Relaxed structures from a DFT study of Sb on Rh's site at the 1/2⟨110⟩ 60° dislocation in Rh (Fm-3m)

They can include metastable forms and reference structures, such as a clean host or a free molecule. Learned potentials proposed many of the starting structures, and made any amorphous part.

The defect in the dipole's cell (Rh629Sb), relaxed in PBEsol with the first 426 atoms held:
630
Lattice="40.6923 0 -0.6684 1.2043 26.2167 0.6924 0 0 8.0214" pbc="T T T"
Rh 39.639 9.877 -0.299
Rh 22.783 5.244 -0.15
Rh 38.204 7.618 -0.202
Rh 35.098 9.699 -0.171
Rh 36.579 11.949 -0.233
Rh 33.828 0.95 -0.06
Rh 30.61 3.037 -0.112
Rh 35.337 3.162 -0.056
Rh 27.461 5.187 -0.125
Rh 32.133 5.243 -0.098
Rh 36.815 5.379 -0.078
Rh 24.398 7.395 -0.107
Rh 29.011 7.377 -0.102
Rh 19.806 7.525 -0.113
Rh 33.62 7.463 -0.122
Rh 25.966 9.565 -0.075
Rh 30.534 9.587 -0.102
Rh 21.406 9.667 -0.066
Rh 32.038 11.811 -0.119
Rh 38.6 1.124 0.007
Rh 40.088 3.338 0.003
Rh 2.021 7.829 0.24
Rh 0.868 5.543 0.703
Rh 36.815 22.917 0.705
Rh 38.303 25.131 0.701
Rh 2.701 1.299 0.774
Rh 40.088 20.876 0.786
Rh 41.566 23.092 0.764
Rh 7.524 1.367 0.937
Rh 4.237 3.482 0.891
Rh 40.325 14.306 0.942
Rh 38.699 18.637 0.91
Rh 12.33 1.321 1.006
Rh 9.119 3.534 1.036
Rh 40.47 7.722 1.049
Rh 38.845 12.043 1.031
Rh 37.264 16.377 1.008
Rh 13.991 3.427 1.091
Rh 5.761 5.64 1.101
Rh 37.373 9.78 1.11
Rh 35.793 14.118 1.095
Rh 25.124 5.201 1.198
Rh 29.797 5.202 1.227
Rh 20.435 5.313 1.179
Rh 34.471 5.305 1.249
Rh 15.682 5.508 1.171
Rh 10.679 5.668 1.161
Rh 22.096 7.448 1.227
Rh 26.704 7.371 1.234
Rh 31.317 7.41 1.23
Rh 35.918 7.533 1.186
Rh 17.535 7.624 1.223
Rh 13.092 7.872 1.235
Rh 32.817 9.634 1.207
Rh 34.31 11.87 1.167
Rh 36.211 1.033 1.312
Rh 32.972 3.09 1.255
Rh 37.709 3.246 1.306
Rh 39.172 5.462 1.281
Rh 8.712 7.89 1.279
Rh 23.683 9.601 1.267
Rh 28.251 9.561 1.252
Rh 19.139 9.757 1.275
Rh 14.644 9.988 1.295
Rh 10.167 10.113 1.344
Rh 16.198 12.118 1.341
Rh 4.257 7.856 1.431
Rh 5.706 10.07 1.444
Rh 7.198 12.293 1.428
Rh 11.697 12.292 1.371
Rh 13.247 14.443 1.402
Rh 8.709 14.504 1.432
Rh 14.805 16.59 1.442
Rh 2.382 25.305 1.436
Rh 2.685 12.212 1.54
Rh 4.172 14.444 1.496
Rh 1.112 16.556 1.548
Rh 5.676 16.668 1.478
Rh 10.244 16.691 1.451
Rh 2.59 18.792 1.498
Rh 7.199 18.879 1.478
Rh 11.812 18.861 1.483
Rh 4.077 21.012 1.474
Rh 13.427 21.012 1.526
Rh 8.749 21.069 1.501
Rh 5.6 23.218 1.488
Rh 7.151 25.407 1.544
Rh 1.209 9.975 1.613
Rh 15.054 23.141 1.586
Rh 10.326 23.24 1.551
Rh 11.919 25.398 1.622
Rh 35.906 25.035 1.999
Rh 0.304 1.219 2.051
Rh 1.797 3.434 2.077
Rh 37.731 20.793 2.1
Rh 39.194 23.009 2.075
Rh 40.692 25.222 2.07
Rh 5.11 1.342 2.204
Rh 40.986 18.722 2.196
Rh 9.931 1.367 2.315
Rh 6.673 3.512 2.323
Rh 3.327 5.594 2.303
Rh 41.111 12.137 2.288
Rh 39.531 16.474 2.272
Rh 36.434 18.532 2.334
Rh 14.732 1.227 2.363
Rh 16.392 3.313 2.441
Rh 11.568 3.517 2.406
Rh 39.639 9.877 2.374
Rh 36.579 11.949 2.441
Rh 38.059 14.212 2.351
Rh 22.783 5.244 2.524
Rh 27.461 5.187 2.549
Rh 18.073 5.403 2.511
Rh 13.223 5.612 2.504
Rh 8.193 5.663 2.482
Rh 38.204 7.618 2.472
Rh 35.098 9.699 2.502
Rh 33.828 0.95 2.613
Rh 30.61 3.037 2.562
Rh 35.337 3.162 2.617
Rh 32.133 5.243 2.576
Rh 36.815 5.379 2.596
Rh 24.398 7.395 2.567
Rh 29.011 7.377 2.572
Rh 19.806 7.525 2.561
Rh 33.62 7.463 2.552
Rh 15.296 7.746 2.563
Rh 10.905 7.923 2.589
Rh 25.966 9.565 2.599
Rh 30.534 9.587 2.572
Rh 21.406 9.667 2.608
Rh 16.886 9.868 2.619
Rh 32.038 11.811 2.554
Rh 38.6 1.124 2.681
Rh 40.088 3.338 2.677
Rh 6.492 7.859 2.666
Rh 7.936 10.096 2.723
Rh 12.404 10.082 2.652
Rh 18.446 12.002 2.666
Rh 13.949 12.223 2.691
Rh 9.446 12.31 2.731
Rh 15.511 14.36 2.73
Rh 4.946 12.263 2.812
Rh 6.442 14.485 2.795
Rh 10.978 14.492 2.751
Rh 3.393 16.621 2.843
Rh 7.96 16.694 2.798
Rh 12.528 16.655 2.783
Rh 4.893 18.845 2.82
Rh 14.114 18.809 2.823
Rh 9.506 18.885 2.816
Rh 1.739 20.95 2.801
Rh 6.413 21.054 2.822
Rh 3.238 23.165 2.794
Rh 4.764 25.371 2.82
Rh 2.021 7.829 2.913
Rh 3.464 10.04 2.855
Rh 1.901 14.385 2.884
Rh 11.086 21.055 2.852
Rh 7.963 23.243 2.859
Rh 12.687 23.206 2.908
Rh 9.538 25.418 2.928
Rh 14.3 25.339 2.979
Rh 2.701 1.299 3.447
Rh 0.868 5.543 3.376
Rh 36.815 22.917 3.379
Rh 41.566 23.092 3.438
Rh 38.303 25.131 3.375
Rh 40.088 20.876 3.459
Rh 7.524 1.367 3.611
Rh 4.237 3.482 3.565
Rh 40.325 14.306 3.616
Rh 38.699 18.637 3.584
Rh 12.33 1.321 3.679
Rh 9.119 3.534 3.71
Rh 40.47 7.722 3.722
Rh 38.845 12.043 3.705
Rh 37.264 16.377 3.682
Rh 13.991 3.427 3.765
Rh 15.682 5.508 3.845
Rh 5.761 5.64 3.775
Rh 10.679 5.668 3.835
Rh 37.373 9.78 3.784
Rh 34.31 11.87 3.84
Rh 35.793 14.118 3.769
Rh 32.972 3.09 3.929
Rh 25.124 5.201 3.871
Rh 29.797 5.202 3.901
Rh 20.435 5.313 3.852
Rh 34.471 5.305 3.923
Rh 22.096 7.448 3.901
Rh 26.704 7.371 3.908
Rh 31.317 7.41 3.904
Rh 35.918 7.533 3.86
Rh 17.535 7.624 3.897
Rh 13.092 7.872 3.909
Rh 23.683 9.601 3.941
Rh 28.251 9.561 3.926
Rh 32.817 9.634 3.881
Rh 19.139 9.757 3.949
Rh 36.211 1.033 3.985
Rh 37.709 3.246 3.98
Rh 39.172 5.462 3.955
Rh 8.712 7.89 3.953
Rh 14.644 9.988 3.969
Rh 10.167 10.113 4.018
Rh 16.198 12.118 4.015
Rh 11.697 12.292 4.044
Rh 4.257 7.856 4.105
Rh 5.706 10.07 4.117
Rh 7.198 12.293 4.102
Rh 13.247 14.443 4.076
Rh 8.709 14.504 4.106
Rh 14.805 16.59 4.116
Rh 10.244 16.691 4.125
Rh 4.077 21.012 4.148
Rh 2.382 25.305 4.11
Rh 2.685 12.212 4.213
Rh 4.172 14.444 4.17
Rh 1.112 16.556 4.222
Rh 5.676 16.668 4.152
Rh 2.59 18.792 4.172
Rh 7.199 18.879 4.152
Rh 11.812 18.861 4.156
Rh 13.427 21.012 4.2
Rh 8.749 21.069 4.175
Rh 5.6 23.218 4.161
Rh 10.326 23.24 4.225
Rh 7.151 25.407 4.217
Rh 1.209 9.975 4.286
Rh 15.054 23.141 4.26
Rh 11.919 25.398 4.295
Rh 0.304 1.219 4.725
Rh 39.194 23.009 4.749
Rh 35.906 25.035 4.672
Rh 40.692 25.222 4.744
Rh 1.797 3.434 4.751
Rh 37.731 20.793 4.774
Rh 5.11 1.342 4.877
Rh 39.531 16.474 4.946
Rh 40.986 18.722 4.87
Rh 14.732 1.227 5.036
Rh 9.931 1.367 4.989
Rh 6.672 3.512 4.996
Rh 3.327 5.594 4.977
Rh 39.639 9.877 5.048
Rh 41.111 12.137 4.962
Rh 38.059 14.212 5.025
Rh 36.434 18.532 5.008
Rh 16.392 3.313 5.115
Rh 11.568 3.517 5.079
Rh 38.204 7.618 5.146
Rh 36.579 11.949 5.114
Rh 30.61 3.037 5.236
Rh 22.783 5.244 5.198
Rh 27.461 5.187 5.223
Rh 32.133 5.243 5.25
Rh 18.073 5.403 5.184
Rh 13.223 5.612 5.177
Rh 8.193 5.663 5.156
Rh 24.398 7.395 5.241
Rh 29.011 7.377 5.246
Rh 19.806 7.525 5.234
Rh 33.62 7.463 5.226
Rh 15.296 7.746 5.237
Rh 30.534 9.587 5.246
Rh 35.098 9.699 5.176
Rh 32.038 11.811 5.228
Rh 33.828 0.95 5.287
Rh 35.337 3.162 5.291
Rh 40.088 3.338 5.35
Rh 36.815 5.379 5.27
Rh 6.492 7.859 5.34
Rh 10.905 7.923 5.263
Rh 25.966 9.565 5.272
Rh 21.406 9.667 5.282
Rh 16.886 9.868 5.293
Rh 12.404 10.082 5.325
Rh 18.446 12.002 5.34
Rh 38.6 1.124 5.354
Rh 7.936 10.096 5.397
Rh 13.949 12.223 5.365
Rh 9.446 12.31 5.404
Rh 15.511 14.36 5.403
Rh 10.978 14.492 5.425
Rh 3.464 10.04 5.529
Rh 4.946 12.263 5.486
Rh 6.442 14.485 5.469
Rh 3.393 16.621 5.517
Rh 7.96 16.694 5.472
Rh 12.528 16.655 5.456
Rh 4.893 18.845 5.494
Rh 14.114 18.809 5.497
Rh 9.506 18.885 5.49
Rh 1.739 20.95 5.475
Rh 6.413 21.054 5.496
Rh 11.086 21.055 5.526
Rh 3.238 23.165 5.468
Rh 7.963 23.243 5.533
Rh 4.764 25.371 5.494
Rh 2.021 7.829 5.587
Rh 1.901 14.385 5.557
Rh 12.687 23.206 5.582
Rh 9.538 25.418 5.602
Rh 14.3 25.339 5.653
Rh 0.868 5.543 6.05
Rh 38.303 25.131 6.049
Rh 2.701 1.299 6.121
Rh 40.088 20.876 6.133
Rh 36.815 22.917 6.052
Rh 41.566 23.092 6.112
Rh 4.237 3.482 6.239
Rh 7.524 1.367 6.284
Rh 40.325 14.306 6.29
Rh 38.699 18.637 6.258
Rh 12.33 1.321 6.353
Rh 13.991 3.427 6.438
Rh 9.119 3.534 6.383
Rh 5.761 5.64 6.449
Rh 40.47 7.722 6.396
Rh 38.845 12.043 6.378
Rh 35.793 14.118 6.442
Rh 37.264 16.377 6.356
Rh 25.124 5.201 6.545
Rh 20.435 5.313 6.526
Rh 15.682 5.508 6.518
Rh 10.679 5.668 6.509
Rh 35.918 7.533 6.533
Rh 37.373 9.78 6.457
Rh 34.31 11.87 6.514
Rh 32.972 3.09 6.603
Rh 29.797 5.202 6.575
Rh 34.471 5.305 6.596
Rh 39.172 5.462 6.629
Rh 22.096 7.448 6.574
Rh 26.704 7.371 6.581
Rh 31.317 7.41 6.577
Rh 17.535 7.624 6.571
Rh 8.712 7.89 6.627
Rh 13.092 7.872 6.583
Rh 23.683 9.601 6.614
Rh 28.251 9.561 6.599
Rh 32.817 9.634 6.554
Rh 19.139 9.757 6.622
Rh 14.644 9.988 6.643
Rh 36.211 1.033 6.659
Rh 37.709 3.246 6.654
Rh 10.167 10.113 6.691
Rh 16.198 12.118 6.689
Rh 11.697 12.292 6.718
Rh 4.257 7.856 6.778
Rh 5.706 10.071 6.791
Rh 7.198 12.293 6.775
Rh 4.172 14.444 6.843
Rh 13.247 14.443 6.75
Rh 8.709 14.504 6.78
Rh 14.805 16.59 6.79
Rh 5.676 16.668 6.826
Rh 10.244 16.691 6.799
Rh 2.59 18.792 6.846
Rh 7.199 18.879 6.826
Rh 11.812 18.861 6.83
Rh 4.077 21.012 6.821
Rh 8.749 21.069 6.848
Rh 5.6 23.218 6.835
Rh 2.382 25.305 6.784
Rh 2.685 12.212 6.887
Rh 1.112 16.556 6.895
Rh 13.427 21.012 6.874
Rh 15.054 23.141 6.934
Rh 10.326 23.24 6.898
Rh 7.151 25.407 6.891
Rh 1.209 9.975 6.96
Rh 11.919 25.398 6.969
Rh 35.906 25.035 7.346
Rh 0.304 1.219 7.398
Rh 1.797 3.434 7.424
Rh 37.731 20.793 7.447
Rh 39.194 23.009 7.422
Rh 40.692 25.222 7.417
Rh 40.986 18.722 7.544
Rh 5.11 1.342 7.551
Rh 41.111 12.137 7.635
Rh 39.531 16.474 7.62
Rh 14.732 1.227 7.71
Rh 9.931 1.367 7.662
Rh 6.672 3.512 7.67
Rh 3.327 5.594 7.651
Rh 38.059 14.212 7.698
Rh 36.434 18.532 7.681
Rh 16.392 3.313 7.788
Rh 11.568 3.517 7.753
Rh 8.193 5.663 7.829
Rh 18.073 5.403 7.858
Rh 13.223 5.612 7.851
Rh 15.296 7.746 7.911
Rh 10.905 7.924 7.936
Rh 6.492 7.859 8.014
Rh 16.886 9.868 7.967
Rh 12.404 10.082 7.999
Rh 18.446 12.002 8.014
Rh 13.949 12.223 8.038
Rh 7.936 10.096 8.07
Rh 9.446 12.31 8.078
Rh 15.511 14.36 8.078
Rh 6.442 14.485 8.143
Rh 10.978 14.492 8.1
Rh 7.96 16.694 8.146
Rh 12.528 16.655 8.131
Rh 1.739 20.95 8.149
Rh 3.238 23.165 8.142
Rh 3.464 10.04 8.202
Rh 4.946 12.263 8.16
Rh 1.901 14.385 8.232
Rh 3.393 16.621 8.191
Rh 4.893 18.845 8.168
Rh 14.114 18.809 8.171
Rh 9.506 18.885 8.164
Rh 6.413 21.054 8.171
Rh 11.086 21.055 8.2
Rh 7.963 23.243 8.207
Rh 4.764 25.371 8.168
Rh 12.687 23.206 8.256
Rh 14.3 25.339 8.327
Rh 9.538 25.418 8.276
Rh 19.52 1.013 -0.281
Rh 24.287 0.857 -0.241
Rh 29.061 0.851 -0.164
Rh 25.885 3.015 -0.173
Rh 21.156 3.117 -0.209
Rh 33.528 14.04 -0.165
Rh 27.503 11.745 -0.057
Rh 29.017 13.955 -0.053
Rh 22.963 11.811 -0.028
Rh 24.514 13.958 0.004
Rh 26.05 16.127 0.029
Rh 27.533 18.343 0.086
Rh 23.128 18.373 0.133
Sb 25.513 20.614 0.212
Rh 30.466 20.611 0.283
Rh 22.205 22.837 0.286
Rh 27.141 22.747 0.357
Rh 23.872 24.941 0.374
Rh 31.982 22.774 0.494
Rh 28.717 24.907 0.451
Rh 33.513 24.958 0.604
Rh 35.346 20.712 0.674
Rh 17.127 1.121 1.041
Rh 26.67 0.837 1.128
Rh 21.906 0.923 1.073
Rh 23.524 3.05 1.143
Rh 18.78 3.209 1.115
Rh 34.192 18.426 1.133
Rh 31.449 0.888 1.231
Rh 28.248 3.013 1.192
Rh 31.268 13.989 1.236
Rh 32.75 16.211 1.191
Rh 25.233 11.76 1.297
Rh 29.77 11.767 1.254
Rh 20.7 11.897 1.319
Rh 26.768 13.933 1.316
Rh 28.278 16.146 1.326
Rh 22.261 14.029 1.357
Rh 17.765 14.254 1.383
Rh 23.809 16.159 1.393
Rh 19.327 16.391 1.429
Rh 25.319 18.314 1.45
Rh 29.733 18.385 1.378
Rh 20.924 18.522 1.486
Rh 16.405 18.731 1.488
Rh 18.117 20.855 1.539
Rh 22.861 20.631 1.554
Rh 28.091 20.584 1.596
Rh 19.805 22.951 1.609
Rh 24.595 22.771 1.68
Rh 29.557 22.751 1.743
Rh 26.28 24.888 1.742
Rh 21.471 25.036 1.69
Rh 16.683 25.25 1.659
Rh 32.899 20.662 1.76
Rh 31.11 24.918 1.855
Rh 34.419 22.824 1.974
Rh 24.291 0.86 2.433
Rh 19.518 1.016 2.392
Rh 35.004 16.279 2.436
Rh 29.06 0.85 2.511
Rh 25.885 3.016 2.501
Rh 21.156 3.117 2.466
Rh 33.528 14.04 2.509
Rh 27.503 11.745 2.617
Rh 22.963 11.811 2.646
Rh 29.017 13.955 2.622
Rh 30.511 16.177 2.603
Rh 31.963 18.392 2.61
Rh 24.514 13.955 2.677
Rh 20.014 14.142 2.708
Rh 26.051 16.117 2.701
Rh 21.571 16.271 2.752
Rh 17.073 16.499 2.774
Rh 23.131 18.38 2.813
Rh 27.51 18.353 2.766
Rh 18.677 18.633 2.825
Rh 25.529 20.585 2.898
Rh 20.475 20.754 2.889
Rh 15.766 20.942 2.872
Rh 17.421 23.054 2.935
Rh 30.482 20.616 2.963
Rh 27.098 22.718 3.027
Rh 22.197 22.834 2.966
Rh 19.073 25.146 3.009
Rh 23.867 24.949 3.059
Rh 28.69 24.888 3.122
Rh 31.986 22.78 3.168
Rh 35.345 20.712 3.348
Rh 33.513 24.959 3.278
Rh 21.909 0.918 3.746
Rh 17.127 1.121 3.715
Rh 26.673 0.836 3.8
Rh 23.522 3.051 3.817
Rh 18.779 3.208 3.789
Rh 34.194 18.425 3.806
Rh 31.447 0.886 3.905
Rh 28.246 3.013 3.866
Rh 29.771 11.766 3.928
Rh 31.268 13.988 3.91
Rh 32.751 16.21 3.865
Rh 25.234 11.759 3.97
Rh 20.699 11.896 3.993
Rh 26.767 13.938 3.992
Rh 22.261 14.033 4.031
Rh 28.281 16.152 3.996
Rh 29.731 18.389 4.049
Rh 17.766 14.255 4.057
Rh 23.812 16.164 4.067
Rh 19.328 16.39 4.103
Rh 25.32 18.313 4.123
Rh 20.922 18.518 4.157
Rh 16.405 18.731 4.162
Rh 22.955 20.645 4.219
Rh 28.04 20.585 4.246
Rh 18.12 20.855 4.213
Rh 24.633 22.732 4.326
Rh 19.802 22.954 4.283
Rh 16.684 25.25 4.332
Rh 32.891 20.662 4.431
Rh 29.547 22.741 4.414
Rh 26.276 24.884 4.417
Rh 21.463 25.039 4.362
Rh 31.103 24.915 4.527
Rh 34.419 22.823 4.648
Rh 24.292 0.859 5.107
Rh 19.518 1.015 5.067
Rh 21.155 3.118 5.137
Rh 35.004 16.279 5.11
Rh 29.058 0.849 5.183
Rh 25.885 3.016 5.175
Rh 33.528 14.04 5.183
Rh 27.503 11.748 5.289
Rh 22.963 11.811 5.32
Rh 29.016 13.957 5.294
Rh 30.511 16.177 5.276
Rh 31.963 18.389 5.282
Rh 24.513 13.954 5.351
Rh 20.013 14.141 5.382
Rh 26.052 16.116 5.369
Rh 21.569 16.27 5.426
Rh 17.073 16.499 5.448
Rh 27.509 18.356 5.436
Rh 23.13 18.381 5.479
Rh 18.677 18.632 5.498
Rh 20.476 20.754 5.543
Rh 15.767 20.942 5.544
Rh 25.529 20.567 5.562
Rh 30.484 20.613 5.629
Rh 22.203 22.836 5.627
Rh 17.421 23.054 5.61
Rh 27.092 22.715 5.7
Rh 23.864 24.952 5.716
Rh 19.073 25.146 5.684
Rh 31.987 22.778 5.843
Rh 28.687 24.886 5.797
Rh 35.348 20.712 6.021
Rh 33.514 24.959 5.951
Rh 21.905 0.925 6.422
Rh 17.127 1.12 6.389
Rh 26.67 0.837 6.473
Rh 28.247 3.013 6.539
Rh 23.523 3.05 6.491
Rh 18.78 3.209 6.463
Rh 32.75 16.211 6.539
Rh 34.192 18.426 6.481
Rh 31.45 0.887 6.578
Rh 25.233 11.759 6.645
Rh 29.77 11.767 6.601
Rh 31.268 13.989 6.583
Rh 20.699 11.896 6.667
Rh 26.768 13.933 6.665
Rh 22.26 14.028 6.705
Rh 17.765 14.254 6.731
Rh 28.278 16.15 6.669
Rh 23.807 16.156 6.741
Rh 29.734 18.387 6.717
Rh 19.327 16.391 6.776
Rh 25.316 18.277 6.78
Rh 20.923 18.523 6.831
Rh 16.405 18.731 6.836
Rh 22.846 20.628 6.883
Rh 28.072 20.58 6.904
Rh 18.118 20.855 6.887
Rh 24.602 22.762 6.988
Rh 19.806 22.951 6.956
Rh 21.471 25.037 7.035
Rh 16.683 25.25 7.006
Rh 32.897 20.661 7.106
Rh 29.558 22.746 7.085
Rh 26.276 24.887 7.092
Rh 31.111 24.917 7.199
Rh 34.417 22.823 7.322
Rh 35.004 16.279 7.783
Rh 30.509 16.176 7.95
Rh 31.96 18.393 7.958
Rh 20.014 14.143 8.056
Rh 21.566 16.267 8.099
Rh 17.074 16.5 8.122
Rh 18.679 18.634 8.172
Rh 20.484 20.755 8.228
Rh 15.769 20.943 8.219
Rh 17.424 23.054 8.283
Rh 19.074 25.145 8.357
